Relaxed point defects in Sb4Se3S3 (Pmc21)

Each is one defect in a periodic cell, named by the atoms that it adds and removes. Nearby atoms may have rearranged, and its site needn't be the most stable one. Unless it was free, the lattice is the bulk crystal's, which may come from another functional.

Cr in place of one Sb atom (CrS18Sb23Se18, charge +3, atomic moments summing to 1.9 μB), relaxed in r2SCAN+rVV10:
60
Lattice="0 11.4071 0 0 0 11.6107 11.7391 0 0" pbc="T T T"
Se 3.915 7.029 0.293
Se 7.798 7.024 0.297
Se 11.72 7.015 0.316
S 1.975 2.253 1.047
S 5.873 2.259 1.013
S 9.781 2.24 1.058
Sb 5.845 9.025 1.308
Sb 1.943 9.057 1.3
Sb 9.764 9.054 1.306
Se 7.806 10.849 2.1
Se 3.896 10.859 2.08
Se 11.731 10.85 2.112
S 5.861 5.083 3.001
S 1.703 4.911 3.208
S 10.063 4.91 3.195
Sb 7.928 3.344 3.662
Sb 3.806 3.355 3.658
S 3.856 7.837 3.981
S 7.906 7.806 3.972
S 0.026 7.906 3.964
Cr 0.002 3.562 4.169
Se 10.008 1.689 4.648
Se 5.901 1.398 4.684
Se 1.725 1.676 4.65
Sb 5.882 6.423 5.046
Sb 1.936 6.659 5.08
Sb 9.829 6.652 5.054
Sb 3.944 10.31 5.574
Sb 7.832 10.351 5.623
Sb 0.004 10.275 5.667
Se 3.935 4.369 6.078
Se 7.825 4.387 6.073
Se 11.72 4.598 6.255
S 1.964 9.086 6.782
S 9.795 9.064 6.797
S 5.882 9.247 6.771
Sb 5.883 2.449 7.052
Sb 1.968 2.319 7.173
Sb 9.812 2.314 7.193
Se 3.862 0.544 7.786
Se 7.907 0.561 7.827
Se 0.011 0.512 7.884
S 5.873 6.304 8.792
S 1.943 6.294 8.863
S 9.776 6.29 8.872
Sb 3.885 8.039 9.499
Sb 7.812 8.028 9.501
Sb 11.716 8.011 9.516
S 3.852 3.509 9.757
S 7.822 3.498 9.772
S 11.703 3.498 9.84
Se 1.959 10.017 10.504
Se 5.857 10.009 10.525
Se 9.771 10.025 10.517
Sb 5.855 4.781 10.812
Sb 1.936 4.77 10.901
Sb 9.763 4.769 10.91
Sb 7.828 1.047 11.52
Sb 3.911 1.065 11.498
Sb 11.737 1.063 11.537

Cr in place of one Sb atom (CrS18Sb23Se18, charge +1, atomic moments summing to 1.9 μB), relaxed in r2SCAN+rVV10:
60
Lattice="0 11.4071 0 0 0 11.6107 11.7391 0 0" pbc="T T T"
Se 0.191 6.52 0.164
Se 3.682 6.55 0.166
Se 7.829 7.051 0.326
S 1.954 2.723 0.857
S 5.876 2.214 1.03
S 9.771 2.204 1.022
Sb 5.856 9.128 1.386
Sb 9.778 9.161 1.394
Sb 1.946 9.228 1.479
Se 7.805 10.838 2.079
Se 0.043 10.998 2.093
Se 3.842 10.975 2.078
S 1.967 5.117 3.115
S 5.879 5.101 3.072
S 9.791 5.105 3.053
Sb 0.02 3.379 3.713
Sb 3.918 3.376 3.719
Sb 7.844 3.375 3.703
S 0.038 7.88 4.021
S 3.946 7.884 4.029
S 7.858 7.881 4
Se 5.88 1.402 4.749
Se 1.967 1.415 4.752
Se 9.802 1.417 4.752
Sb 1.98 6.625 5.136
Sb 5.893 6.617 5.098
Sb 9.807 6.613 5.088
Sb 7.831 10.342 5.743
Sb 3.914 10.368 5.747
Sb 0.002 10.363 5.754
Se 0.002 4.372 6.121
Se 3.931 4.37 6.124
Se 7.836 4.364 6.103
S 9.777 9.143 6.876
S 1.939 9.17 6.888
S 5.855 9.156 6.875
Sb 1.98 2.393 7.166
Sb 5.885 2.379 7.167
Sb 9.792 2.396 7.167
Se 0.007 0.572 7.92
Se 3.915 0.564 7.925
Se 7.838 0.551 7.905
S 1.949 6.127 8.795
S 5.908 6.248 8.793
S 9.712 6.234 8.789
Sb 0.064 7.825 9.474
Sb 3.828 7.84 9.471
Sb 7.817 8.101 9.545
S 7.756 3.386 9.787
S 0.038 3.549 9.863
S 3.839 3.568 9.855
Se 5.771 9.884 10.533
Se 9.857 9.904 10.538
Se 1.931 9.772 10.55
Cr 1.949 4.829 10.766
Sb 5.826 4.861 10.848
Sb 9.83 4.863 10.849
Sb 7.82 1.202 11.326
Sb 0.04 1.307 11.406
Sb 3.862 1.343 11.394

Cr in place of one Sb atom (CrS18Sb23Se18, charge -1, atomic moments summing to 3.3 μB), loosely relaxed in r2SCAN+rVV10:
60
Lattice="0 11.4071 0 0 0 11.6107 11.7391 0 0" pbc="T T T"
Se 0.21 6.537 0.185
Se 3.888 7.058 0.303
Se 7.833 7.155 0.34
S 1.918 2.708 0.769
S 9.768 2.269 1.021
S 5.858 2.199 1.056
Sb 5.774 8.944 1.292
Sb 1.924 9.155 1.368
Sb 9.784 9.215 1.398
Se 3.794 10.927 2.06
Se 7.834 10.867 2.129
Se 0.041 11.03 2.086
S 1.977 5.104 3.115
S 5.881 5.077 3.072
S 9.814 5.071 3.079
Sb 7.867 3.319 3.725
Sb 0.027 3.364 3.706
Sb 3.949 3.368 3.706
S 0.043 7.865 4.03
S 3.948 7.865 4.018
S 7.874 7.853 3.988
Se 1.977 1.385 4.788
Se 5.884 1.398 4.764
Se 9.798 1.41 4.769
Sb 1.993 6.601 5.146
Sb 5.908 6.601 5.099
Sb 9.813 6.606 5.107
Sb 3.905 10.377 5.711
Sb 7.821 10.371 5.725
Sb 11.724 10.364 5.698
Se 0.015 4.331 6.125
Se 3.929 4.343 6.114
Se 7.837 4.34 6.106
S 5.848 9.149 6.83
S 9.755 9.148 6.837
S 1.929 9.18 6.838
Sb 1.979 2.371 7.196
Sb 5.905 2.37 7.201
Sb 9.82 2.383 7.213
Se 0.007 0.535 7.891
Se 3.93 0.534 7.906
Se 7.837 0.52 7.904
S 5.888 6.334 8.84
S 9.68 6.269 8.8
S 2.049 6.178 8.853
Sb 0.127 7.783 9.509
Sb 3.862 7.993 9.482
Sb 7.865 8.116 9.533
S 7.683 3.425 9.763
S 11.554 3.48 9.767
S 3.901 3.563 9.85
Se 1.878 9.908 10.5
Se 5.829 10.05 10.548
Se 9.863 10.001 10.548
Cr 1.901 4.643 10.706
Sb 5.853 4.804 10.841
Sb 9.741 4.783 10.847
Sb 3.877 1.26 11.434
Sb 11.706 1.27 11.411
Sb 7.804 1.003 11.493

Cr in place of one Sb atom (CrS18Sb23Se18, atomic moments summing to 2.6 μB), relaxed in r2SCAN+rVV10:
60
Lattice="0 11.4071 0 0 0 11.6107 11.7391 0 0" pbc="T T T"
Se 0.209 6.542 0.152
Se 3.692 6.566 0.159
Se 7.834 7.102 0.345
S 1.969 2.729 0.841
S 5.899 2.181 1.031
S 9.783 2.186 1.028
Sb 5.882 9.125 1.384
Sb 9.769 9.149 1.385
Sb 1.957 9.221 1.448
Se 7.82 10.84 2.068
Se 0.065 10.996 2.076
Se 3.847 10.978 2.062
S 1.968 5.113 3.113
S 5.874 5.097 3.064
S 9.801 5.093 3.059
Sb 0.021 3.363 3.714
Sb 3.918 3.375 3.715
Sb 7.844 3.37 3.697
S 0.036 7.884 4.027
S 3.939 7.882 4.027
S 7.857 7.866 4.011
Se 1.962 1.416 4.774
Se 5.872 1.4 4.757
Se 9.789 1.419 4.759
Sb 1.979 6.622 5.135
Sb 5.885 6.606 5.102
Sb 9.805 6.608 5.098
Sb 7.807 10.345 5.728
Sb 3.898 10.374 5.75
Sb 11.72 10.364 5.753
Se 11.734 4.35 6.116
Se 3.923 4.355 6.117
Se 7.829 4.352 6.094
S 5.834 9.149 6.862
S 9.756 9.141 6.863
S 1.921 9.175 6.884
Sb 1.946 2.402 7.188
Sb 5.872 2.379 7.178
Sb 9.766 2.393 7.187
Se 7.823 0.53 7.888
Se 3.91 0.564 7.92
Se 11.73 0.568 7.918
S 1.95 6.126 8.794
S 5.934 6.25 8.828
S 9.707 6.232 8.822
Sb 0.051 7.831 9.469
Sb 3.822 7.841 9.475
Sb 7.81 8.118 9.551
S 7.792 3.386 9.778
S 0.053 3.556 9.867
S 3.853 3.571 9.864
Se 1.942 9.795 10.531
Se 5.767 9.9 10.532
Se 9.88 9.916 10.536
Cr 1.951 4.833 10.764
Sb 5.819 4.859 10.892
Sb 9.842 4.853 10.894
Sb 7.835 1.239 11.271
Sb 0.047 1.308 11.406
Sb 3.88 1.344 11.389

Cr in place of one Sb atom (CrS18Sb23Se18, charge +2, atomic moments summing to 1.2 μB), loosely relaxed in r2SCAN+rVV10:
60
Lattice="0 11.4071 0 0 0 11.6107 11.7391 0 0" pbc="T T T"
Se 0.206 6.526 0.164
Se 3.674 6.536 0.162
Se 7.815 7.035 0.335
S 1.957 2.735 0.865
S 9.773 2.224 1.018
S 5.88 2.27 1.021
Sb 5.859 9.13 1.387
Sb 9.796 9.178 1.386
Sb 1.952 9.25 1.469
Se 7.815 10.848 2.082
Se 0.043 10.999 2.106
Se 3.865 10.989 2.088
S 1.971 5.127 3.127
S 5.87 5.11 3.072
S 9.786 5.098 3.067
Sb 0.021 3.378 3.73
Sb 3.913 3.399 3.726
Sb 7.841 3.377 3.704
S 0.035 7.875 4.013
S 3.935 7.884 4.016
S 7.856 7.887 3.996
Se 5.88 1.378 4.727
Se 9.794 1.404 4.725
Se 1.969 1.408 4.76
Sb 1.974 6.643 5.138
Sb 5.886 6.63 5.096
Sb 9.802 6.619 5.09
Sb 7.836 10.323 5.701
Sb 0.005 10.362 5.743
Sb 3.929 10.372 5.72
Se 0 4.381 6.139
Se 3.933 4.377 6.15
Se 7.827 4.357 6.115
S 9.776 9.143 6.861
S 1.957 9.178 6.882
S 5.867 9.157 6.852
Sb 5.892 2.356 7.124
Sb 9.796 2.372 7.137
Sb 1.975 2.394 7.164
Se 7.837 0.545 7.891
Se 0.007 0.564 7.922
Se 3.919 0.559 7.918
S 1.926 6.132 8.78
S 9.732 6.217 8.774
S 5.91 6.256 8.771
Sb 0.039 7.8 9.457
Sb 3.792 7.845 9.466
Sb 7.802 8.09 9.556
S 7.795 3.4 9.801
S 3.852 3.587 9.847
S 0.027 3.546 9.864
Se 1.941 9.792 10.536
Se 5.774 9.868 10.527
Se 9.86 9.908 10.533
Cr 1.94 4.835 10.747
Sb 5.826 4.906 10.844
Sb 9.811 4.863 10.857
Sb 7.819 1.208 11.336
Sb 0.039 1.317 11.409
Sb 3.874 1.368 11.409

Cr in place of one Sb atom (CrS18Sb23Se18, charge -3, atomic moments summing to 3.1 μB), loosely relaxed in r2SCAN+rVV10:
60
Lattice="0 11.4071 0 0 0 11.6107 11.7391 0 0" pbc="T T T"
Se 0.198 6.561 0.182
Se 3.693 6.608 0.169
Se 7.861 6.944 0.352
S 1.847 3.172 0.932
S 9.953 2.335 0.988
S 5.885 2.301 1.125
Sb 5.837 9.106 1.534
Sb 1.967 9.193 1.509
Sb 9.789 9.216 1.5
Se 7.775 10.84 2.131
Se 3.883 10.885 2.137
Se 0.059 10.953 2.157
S 5.835 5.18 3.125
S 9.797 5.169 3.055
S 1.977 5.236 3.182
Sb 0.003 3.424 3.569
Sb 7.782 3.343 3.678
Sb 3.89 3.418 3.676
S 3.904 7.844 4.116
S 7.855 7.8 4.097
S 0.022 7.847 4.154
Se 1.936 1.445 4.692
Se 5.875 1.472 4.683
Se 9.79 1.561 4.682
Sb 9.835 6.406 5.222
Sb 1.942 6.484 5.337
Sb 5.827 6.561 5.275
Sb 8.139 10.023 5.366
Sb 3.877 10.045 5.635
Sb 11.592 10.123 5.619
Se 0.009 4.416 6.065
Se 3.907 4.353 6.121
Se 7.817 4.389 6.068
S 1.866 9.192 6.921
S 5.648 9.014 6.95
S 9.791 9.024 6.996
Sb 5.876 2.246 7.176
Sb 1.915 2.267 7.152
Sb 9.737 2.29 7.209
Se 7.845 0.468 7.786
Se 3.896 0.519 7.857
Se 11.68 0.516 7.872
S 1.973 6.203 8.774
S 9.743 6.219 8.849
S 5.898 6.276 8.861
Sb 0.102 7.881 9.535
Sb 3.882 7.929 9.453
Sb 7.927 8.048 9.601
S 7.764 3.543 9.684
S 0.092 3.616 9.757
S 3.856 3.651 9.79
Se 1.946 9.791 10.59
Se 5.796 9.757 10.64
Se 9.862 9.865 10.622
Cr 1.934 4.887 10.776
Sb 4.386 1.437 10.901
Sb 7.315 1.39 10.864
Sb 9.834 4.787 10.962
Sb 5.802 4.997 10.975
Sb 0.222 1.66 11.453

Cr in place of one Sb atom (CrS18Sb23Se18, charge -2, atomic moments summing to 2.6 μB), relaxed in r2SCAN+rVV10:
60
Lattice="0 11.4071 0 0 0 11.6107 11.7391 0 0" pbc="T T T"
Se 0.158 6.554 0.153
Se 3.673 6.589 0.171
Se 7.85 6.91 0.316
S 9.911 2.319 0.973
S 1.789 3.174 0.959
S 5.858 2.301 1.156
Sb 5.858 9.056 1.54
Sb 1.954 9.16 1.51
Sb 9.784 9.181 1.453
Se 7.79 10.806 2.103
Se 0.045 10.923 2.137
Se 3.888 10.832 2.167
S 5.882 5.126 3.125
S 9.809 5.139 3.072
S 1.994 5.21 3.199
Sb 0.057 3.445 3.557
Sb 7.851 3.318 3.678
Sb 3.916 3.391 3.698
S 0.06 7.843 4.149
S 7.858 7.825 4.105
S 3.938 7.82 4.183
Se 1.97 1.391 4.712
Se 5.869 1.425 4.718
Se 9.81 1.416 4.701
Sb 5.915 6.526 5.226
Sb 9.837 6.532 5.192
Sb 1.958 6.521 5.338
Sb 3.895 10.217 5.613
Sb 7.811 10.252 5.634
Sb 11.716 10.317 5.683
Se 3.932 4.328 6.133
Se 7.854 4.319 6.076
Se 11.735 4.344 6.08
S 1.923 9.205 6.89
S 5.85 9.155 6.869
S 9.746 9.151 6.855
Sb 1.942 2.336 7.141
Sb 9.784 2.335 7.143
Sb 5.882 2.3 7.186
Se 3.912 0.524 7.848
Se 7.843 0.493 7.843
Se 11.73 0.528 7.88
S 1.952 6.181 8.79
S 9.723 6.212 8.808
S 5.888 6.265 8.81
Sb 0.034 7.874 9.5
Sb 3.799 7.921 9.502
Sb 7.869 8.03 9.573
S 7.735 3.489 9.679
S 0.091 3.595 9.734
S 3.81 3.616 9.797
Se 1.93 9.777 10.587
Se 9.848 9.86 10.58
Se 5.772 9.728 10.654
Cr 1.893 4.862 10.783
Sb 4.378 1.414 10.925
Sb 9.819 4.773 10.925
Sb 5.793 4.967 10.904
Sb 7.318 1.38 10.969
Sb 0.194 1.649 11.455
